Relaxed structures: In0.125Ga0.875As0.125Sb0.875/In0.125Al0.875Sb on GaSb(001)

Each layer is strained to the substrate's lattice, and an alloy is one quasirandom cell.

A superlattice of the two layers (Al20As3Ga21In7Sb45), relaxed in r2SCAN:
96
Lattice="8.6394 0 0 0 8.6394 0 0 0 37.2122" pbc="T T T"
Ga 0.014 4.332 0.739
Ga 4.301 4.328 0.803
In 0.105 8.623 0.814
Ga 4.21 8.629 0.856
Sb 6.403 0.003 2.344
Sb 2.141 4.326 2.304
Sb 6.494 4.315 2.281
As 2.239 8.638 2.368
Ga 2.179 6.566 3.737
Ga 2.165 2.077 3.774
Ga 6.486 2.171 3.844
Ga 6.474 6.467 3.824
Sb 4.309 2.156 5.33
Sb 0.037 6.501 5.284
Sb 4.293 6.483 5.299
Sb 0.019 2.137 5.365
Ga 4.286 4.335 6.814
Ga 0.039 4.364 6.846
Ga 4.304 8.624 6.838
Ga 0.018 8.592 6.882
Sb 6.451 4.426 8.312
Sb 6.459 8.532 8.339
Sb 2.193 4.344 8.398
Sb 2.18 8.619 8.417
Ga 2.184 2.174 9.889
In 6.464 2.159 9.912
Ga 2.26 6.47 9.979
Ga 6.352 6.48 9.987
Sb 8.637 6.419 11.386
Sb 4.219 2.137 11.532
Sb 0.106 2.23 11.473
As 4.291 6.503 11.452
Ga 4.298 4.437 12.862
Ga 0.018 4.351 12.992
Ga 4.219 8.528 12.986
In 0.108 8.615 13.087
Sb 6.434 4.344 14.432
Sb 2.206 4.36 14.459
Sb 6.367 8.617 14.547
As 2.288 8.604 14.562
Ga 2.238 2.091 15.906
Ga 6.411 2.191 15.988
Ga 6.443 6.449 16.035
Ga 2.212 6.552 15.956
Sb 0.026 2.219 17.391
Sb 0.037 6.426 17.438
Sb 4.3 2.163 17.579
Sb 4.293 6.475 17.574
Al 0.053 4.317 19.032
In 0.019 0.012 19.085
Al 4.278 4.327 19.123
Al 4.302 8.63 19.119
Sb 6.508 4.398 20.564
Sb 2.14 4.314 20.701
Sb 6.406 8.562 20.692
Sb 2.234 0.008 20.772
Al 2.167 2.176 22.292
In 6.478 2.195 22.27
Al 6.481 6.447 22.258
Al 2.163 6.465 22.279
Sb 4.327 6.462 23.829
Sb 8.636 6.475 23.829
Sb 0.08 2.162 23.913
Sb 4.244 2.172 23.92
Al 0.012 4.337 25.424
Al 4.311 4.338 25.42
Al 0.009 8.62 25.416
Al 4.313 8.617 25.41
Sb 2.171 4.331 26.972
Sb 6.471 4.321 26.955
Sb 2.16 8.628 26.98
Sb 6.48 8.637 26.963
Al 2.173 2.168 28.52
Al 6.466 2.166 28.516
Al 2.171 6.471 28.522
Al 6.467 6.473 28.516
Sb 8.637 2.241 30.043
Sb 0.005 6.396 30.028
Sb 4.321 2.15 30.099
Sb 4.312 6.488 30.081
Al 4.318 4.33 31.627
Al 0.005 4.33 31.676
In 0.02 8.629 31.679
Al 4.3 8.626 31.661
Sb 2.188 4.322 33.214
Sb 6.455 4.399 33.19
Sb 2.253 0.001 33.343
Sb 6.386 8.549 33.264
Al 2.203 2.202 34.824
Al 2.194 6.44 34.831
In 6.431 2.168 34.864
Al 6.431 6.459 34.868
Sb 0.009 6.407 36.331
Sb 0.097 2.231 36.398
Sb 4.214 2.156 36.539
Sb 4.292 6.478 36.474
